Relaxed structures: I4/mcm SrS2(100) on C2/c BiVO4(110)

2 cells of SrS2(100) on 3 of BiVO4(110), with [011] along [1-1-2]; the film is strained by +3.6% and +0.4% in the plane and −2.3% along its normal. The learned potential PET-MAD placed the film on the substrate, for up to three pairs of terminations. DFT then relaxed up to 6 Å on each side of the interface, with the rest of the substrate held and the rest of the film rigid, and the same atoms of each slab alone.

The interface (24 Bi, 96 O, 48 S, 24 Sr and 24 V atoms), relaxed in r2SCAN+rVV10:
216
Lattice="-7.6648 6.323 0 -7.6664 -6.323 0 0 0 50.4" pbc="T T F"
O -9.778 -2.325 7.401
O -4.667 -2.325 7.401
O -7.222 3.998 7.401
Bi -6.342 -4.201 7.634
Bi -8.897 2.122 7.634
Bi -3.786 2.122 7.634
O -13.42 -0.037 7.814
O -8.31 -0.037 7.814
O -3.199 -0.037 7.814
O -8.209 -5.301 8.277
O -10.763 1.022 8.277
O -5.652 1.022 8.277
V -8.828 -1.511 8.477
V -3.718 -1.511 8.477
V -6.272 4.812 8.477
O -7.395 -2.547 8.772
O -9.949 3.776 8.772
O -4.839 3.776 8.772
O -5.26 -4.105 9.486
O -7.814 2.218 9.486
O -2.704 2.218 9.486
V -8.96 -5.154 9.776
V -11.514 1.169 9.776
V -6.404 1.169 9.776
O -9.644 -1.286 10.015
O -4.534 -1.286 10.015
O -7.088 5.037 10.015
O -12.183 -0.229 10.544
O -7.072 -0.229 10.544
O -1.962 -0.229 10.544
O -7.771 -4.564 10.811
O -10.325 1.76 10.811
O -5.215 1.76 10.811
Bi -11.449 -2.432 10.872
Bi -6.339 -2.432 10.872
Bi -8.893 3.891 10.872
Bi -14.027 0.146 12.122
Bi -8.916 0.146 12.122
Bi -3.806 0.146 12.122
O -10.191 -4.097 12.236
O -5.08 -4.097 12.236
O -7.635 2.226 12.236
O -8.228 -2.155 12.465
O -3.117 -2.155 12.465
O -5.672 4.168 12.465
O -10.783 -1.178 12.897
O -5.672 -1.178 12.897
O -8.227 5.145 12.897
V -8.941 -3.512 13.254
V -11.495 2.811 13.254
V -6.385 2.811 13.254
O -7.664 -4.643 13.545
O -10.218 1.681 13.545
O -5.108 1.681 13.545
O -12.773 0.281 14.141
O -7.663 0.281 14.141
O -2.552 0.281 14.141
V -11.496 -0.85 14.432
V -6.385 -0.85 14.432
V -1.275 -0.85 14.432
O -9.654 -3.183 14.789
O -4.543 -3.183 14.789
O -7.098 3.14 14.789
O -12.209 -2.207 15.221
O -7.099 -2.207 15.221
O -9.653 4.116 15.221
O -10.219 -0.305 15.464
O -5.108 -0.305 15.464
O -7.663 6.018 15.464
Bi -6.386 -4.543 15.596
Bi -8.941 1.78 15.596
Bi -3.83 1.78 15.596
Bi -8.941 -1.89 16.77
Bi -3.831 -1.89 16.77
Bi -6.385 4.433 16.77
O -12.774 0.195 16.901
O -7.663 0.195 16.901
O -2.553 0.195 16.901
O -8.229 -4.226 17.145
O -10.784 2.097 17.145
O -5.673 2.097 17.145
O -10.784 -3.249 17.577
O -5.674 -3.249 17.577
O -8.228 3.074 17.577
V -11.497 0.74 17.934
V -6.386 0.74 17.934
V -1.276 0.74 17.934
O -10.22 -0.391 18.225
O -5.109 -0.391 18.225
O -7.664 5.932 18.225
O -12.775 -1.79 18.821
O -7.664 -1.79 18.821
O -2.554 -1.79 18.821
V -11.498 -2.921 19.112
V -6.387 -2.921 19.112
V -8.941 3.402 19.112
O -12.21 1.069 19.469
O -7.099 1.069 19.469
O -1.989 1.069 19.469
O -7.078 -4.273 19.918
O -4.52 2.042 19.882
O -9.674 2.059 19.942
O -10.211 -2.374 20.13
O -5.111 -2.363 20.129
O -7.688 3.956 20.124
Bi -3.868 -0.334 20.241
Bi -14.044 -0.298 20.276
Bi -8.961 -0.334 20.293
Bi -8.965 -4.042 21.436
Bi -11.46 2.308 21.439
O -2.647 -1.928 21.526
Bi -6.353 2.314 21.468
O -12.737 -1.891 21.614
O -7.692 -1.841 21.625
O -0.615 0.037 21.648
O -5.629 0.094 21.776
O -10.738 0.071 21.871
O -13.353 0.767 22.311
O -8.138 1.026 22.346
O -3.119 1.156 22.447
V -8.957 4.974 22.446
V -6.389 -1.24 22.59
V -11.537 -1.27 22.662
O -7.662 3.847 22.769
O -10.249 -2.402 22.898
O -5.087 -2.337 22.87
O -7.588 -3.969 23.521
O -10.153 2.45 23.564
O -5.278 2.44 23.687
V -6.278 -5.042 23.855
O -1.864 -0.898 23.916
V -8.891 1.337 23.869
V -3.846 1.45 23.979
O -7.023 -0.89 24.109
O -12.198 -1.053 24.219
O -12.585 1.958 24.607
Bi -8.839 -2.261 24.675
O -9.593 -0.004 24.726
Bi -3.842 -2.182 24.783
Bi -6.625 4.001 24.795
O -4.365 0.061 24.889
O -7.821 2.014 25.023
O -14.474 0.179 25.074
O -2.784 2.161 25.087
Sr -11.636 0.372 26.231
S -5.796 -2.876 26.636
S -9.265 4.647 26.622
S -5.434 3.105 26.991
S -9.523 -1.562 27.134
Sr -3.614 0.792 27.279
Sr -7.617 0.866 27.314
Sr -7.517 -5.518 27.4
S -9.506 3.091 28.012
S -13.245 -1.453 28.105
S -5.688 -1.376 28.087
S -9.426 -3.301 28.249
S -13.262 1.543 29.523
S -1.777 0.027 29.594
S -9.437 0.129 29.618
S -5.589 1.525 29.596
Sr -3.706 -2.409 30.309
Sr -11.36 -2.288 30.369
Sr -7.514 -2.308 30.394
Sr -7.545 3.933 30.363
S -9.452 -4.807 31.103
S -13.293 0.09 31.07
S -5.584 0.052 31.121
S -9.441 1.597 31.142
S -5.595 -3.119 32.61
S -9.459 -1.581 32.61
S -5.594 3.204 32.61
S -9.459 4.742 32.61
Sr -7.527 -5.514 33.32
Sr -11.361 0.81 33.346
Sr -7.526 0.809 33.32
Sr -3.696 0.81 33.346
S -9.422 -3.121 34.053
S -13.291 -1.581 34.057
S -5.625 -1.581 34.057
S -9.421 3.202 34.053
S -9.427 0.043 35.592
S -1.761 0.043 35.592
S -13.292 1.581 35.592
S -5.626 1.581 35.592
Sr -11.359 -2.353 36.301
Sr -7.529 -2.352 36.327
Sr -3.693 -2.353 36.301
Sr -7.528 3.971 36.327
S -9.459 -4.743 37.039
S -13.254 0.04 37.035
S -5.589 0.04 37.035
S -9.458 1.58 37.039
S -5.602 -3.156 38.529
S -9.448 -1.545 38.525
S -5.601 3.167 38.529
S -9.447 4.777 38.525
Sr -7.528 -5.513 39.322
Sr -11.359 0.809 39.34
Sr -7.527 0.81 39.322
Sr -3.693 0.809 39.34
S -9.442 -3.055 40.008
S -13.275 -1.644 40.009
S -5.609 -1.644 40.009
S -9.441 3.268 40.008
S -9.438 0.115 41.668
S -1.773 0.116 41.668
S -13.279 1.502 41.666
S -5.613 1.502 41.666
Sr -7.525 -2.355 42.174
Sr -11.361 -2.346 42.171
Sr -3.695 -2.346 42.171
Sr -7.524 3.969 42.174
S -9.445 -4.575 43.019
S -13.275 -0.122 43.022
S -5.609 -0.122 43.022
S -9.444 1.748 43.019

The strained slab of I4/mcm SrS2(100) alone (48 S and 24 Sr atoms), relaxed in r2SCAN+rVV10:
72
Lattice="-7.6648 6.323 0 -7.6664 -6.323 0 0 0 30.24" pbc="T T F"
S -5.614 -3.285 6.939
S -9.445 -1.399 6.938
S -1.78 -1.399 6.938
S -5.613 3.038 6.939
Sr -7.53 -5.503 7.785
Sr -11.362 0.82 7.785
Sr -7.529 0.82 7.785
Sr -3.696 0.82 7.785
S -9.443 -3.046 8.28
S -13.281 -1.636 8.28
S -5.615 -1.636 8.28
S -9.443 3.277 8.28
S -9.446 0.122 9.932
S -1.78 0.122 9.932
S -13.278 1.518 9.932
S -5.612 1.518 9.932
Sr -11.362 -2.342 10.602
Sr -7.53 -2.341 10.613
Sr -3.696 -2.342 10.602
Sr -7.529 3.982 10.613
S -9.451 -4.699 11.42
S -13.272 0.015 11.419
S -5.606 0.015 11.419
S -9.45 1.624 11.42
S -5.596 -3.109 12.907
S -9.461 -1.571 12.907
S -5.595 3.214 12.907
S -9.46 4.752 12.907
Sr -7.528 -5.505 13.616
Sr -11.363 0.82 13.642
Sr -7.527 0.819 13.616
Sr -3.697 0.82 13.642
S -9.423 -3.111 14.35
S -9.423 3.212 14.35
S -13.292 -1.572 14.354
S -5.627 -1.571 14.354
S -9.428 0.053 15.888
S -1.763 0.052 15.888
S -13.293 1.591 15.888
S -5.628 1.591 15.888
Sr -11.361 -2.343 16.598
Sr -7.53 -2.342 16.624
Sr -3.695 -2.343 16.598
Sr -7.529 3.981 16.624
S -9.46 -4.733 17.335
S -13.256 0.05 17.331
S -5.59 0.05 17.331
S -9.459 1.59 17.335
S -5.604 -3.147 18.825
S -9.449 -1.536 18.821
S -5.603 3.176 18.825
S -9.449 4.787 18.821
Sr -7.529 -5.503 19.619
Sr -11.36 0.819 19.637
Sr -7.529 0.82 19.619
Sr -3.695 0.819 19.637
S -9.444 -3.045 20.304
S -13.276 -1.634 20.306
S -5.611 -1.634 20.306
S -9.443 3.278 20.304
S -9.44 0.125 21.965
S -1.774 0.125 21.965
S -13.28 1.512 21.963
S -5.615 1.512 21.963
Sr -11.362 -2.337 22.468
Sr -7.526 -2.345 22.47
Sr -3.697 -2.337 22.468
Sr -7.526 3.978 22.47
S -9.446 -4.565 23.315
S -13.276 -0.112 23.318
S -5.611 -0.112 23.318
S -9.445 1.758 23.315
